Relaxed surfaces of GeSb2Se4 (R3m)

Miller indices refer to the conventional cell with roughly a = 4.0 Å, c = 41.3 Å. A slab's termination, or an adsorbate's site, needn't be the most stable one. Unless it was free, the lattice is the bulk crystal's, which may come from another functional.

A (0001) slab (1 Ge, 2 Sb and 4 Se atoms), relaxed in r2SCAN+D4 with the first 3 atoms held:
7
Lattice="3.9842 0 0 -1.9921 3.4504 0 0 0 24.7291" pbc="T T F"
Se 1.992 1.15 10.624
Sb 0 0 12.487
Se 0 2.3 14.078
Se 0 0 7.157
Sb 0 2.3 8.708
Ge 1.992 1.15 16.373
Se 0 0 17.626

A (11-20) slab (6 Ge, 12 Sb and 24 Se atoms), relaxed in r2SCAN+D4 with the first 14 atoms held:
42
Lattice="6.9008 0 0 2.3003 13.309 0 0 0 24.2405" pbc="T T F"
Ge 6.901 0.059 11.124
Se 2.3 1.324 11.124
Se 4.601 4.184 11.124
Sb 6.901 5.734 11.124
Se 2.3 7.669 11.124
Sb 4.601 9.531 11.124
Se 6.901 11.122 11.124
Ge 3.45 0.059 13.116
Se 5.751 1.324 13.116
Se 1.15 4.184 13.116
Sb 3.45 5.734 13.116
Se 5.751 7.669 13.116
Sb 8.051 9.531 13.116
Se 3.45 11.122 13.116
Se 4.367 4.36 6.982
Sb 6.532 5.723 6.996
Se 2.259 7.676 7.047
Sb 4.811 9.673 7.014
Se 7.016 10.976 6.993
Ge 0.238 0.071 7.364
Se 2.352 1.183 7.381
Se 5.664 7.72 8.689
Se 0.903 4.317 8.836
Sb 3.186 5.853 8.807
Sb 8.164 9.422 8.809
Se 3.514 11.097 8.921
Ge 3.501 0.022 9.242
Se 5.816 1.285 9.177
Ge 0.05 0.022 14.998
Se 2.365 1.285 15.063
Se 6.964 11.097 15.319
Se 4.353 4.317 15.404
Sb 6.637 5.853 15.434
Sb 4.714 9.422 15.432
Se 2.214 7.72 15.551
Ge 3.689 0.071 16.877
Se 5.802 1.183 16.859
Sb 3.081 5.723 17.245
Se 5.709 7.676 17.194
Sb 8.261 9.673 17.227
Se 3.566 10.976 17.248
Se 0.917 4.36 17.258

A (1 0 -1 10) slab (4 Ge, 8 Sb and 16 Se atoms), relaxed in r2SCAN+D4 with the first 14 atoms held:
28
Lattice="3.9842 0 0 0 17.5901 0 0 0 23.7655" pbc="T T F"
Ge 1.992 2.3 9.751
Se 0 4.01 9.793
Se 0 17.44 10.348
Sb 1.992 15.484 10.519
Se 0 13.322 10.866
Sb 1.992 11.107 11.261
Se 0 9.182 11.404
Ge 0 4.556 12.361
Se 1.992 6.266 12.404
Se 1.992 2.106 12.959
Sb 0 0.15 13.129
Se 1.992 15.579 13.477
Sb 0 13.363 13.871
Se 1.992 11.438 14.015
Se 1.992 1.611 7.362
Ge 0 17.534 7.63
Se 1.992 15.056 7.938
Sb 0 12.93 8.124
Se 1.992 11.02 8.334
Sb 0 8.524 8.766
Se 1.992 6.811 8.878
Ge 1.992 6.915 14.838
Se 0 8.441 14.861
Se 0 4.547 15.522
Sb 1.992 2.791 15.592
Se 0 0.26 15.868
Sb 1.992 15.857 16.275
Se 0 13.825 16.434

A (10-17) slab (4 Ge, 8 Sb and 16 Se atoms), relaxed in r2SCAN+D4 with the first 14 atoms held:
28
Lattice="3.9842 0 0 -1.9921 15.5546 0 0 0 23.633" pbc="T T F"
Se 0 1.199 10.092
Sb 1.992 3.12 10.274
Se 0 5.371 10.257
Sb 1.992 7.56 10.277
Ge 1.992 12.033 10.259
Se 0 9.517 10.438
Se 0 13.711 10.588
Se 1.992 2.985 13.045
Sb 0 4.906 13.226
Se 1.992 7.157 13.209
Sb 0 9.346 13.229
Ge 0 13.819 13.212
Se 1.992 11.302 13.39
Se 1.992 15.497 13.541
Se 0 14.847 7.188
Se 1.992 3.536 7.343
Sb 0 0.998 7.381
Sb 0 5.442 7.478
Se 1.992 7.577 7.673
Ge 0 10.057 7.772
Se 1.992 11.739 7.779
Se 0 4.941 15.839
Se 0 9.017 15.931
Ge 0 0.236 16.049
Sb 1.992 6.954 15.984
Se 1.992 1.767 16.135
Sb 1.992 11.548 16.106
Se 0 13.292 16.297
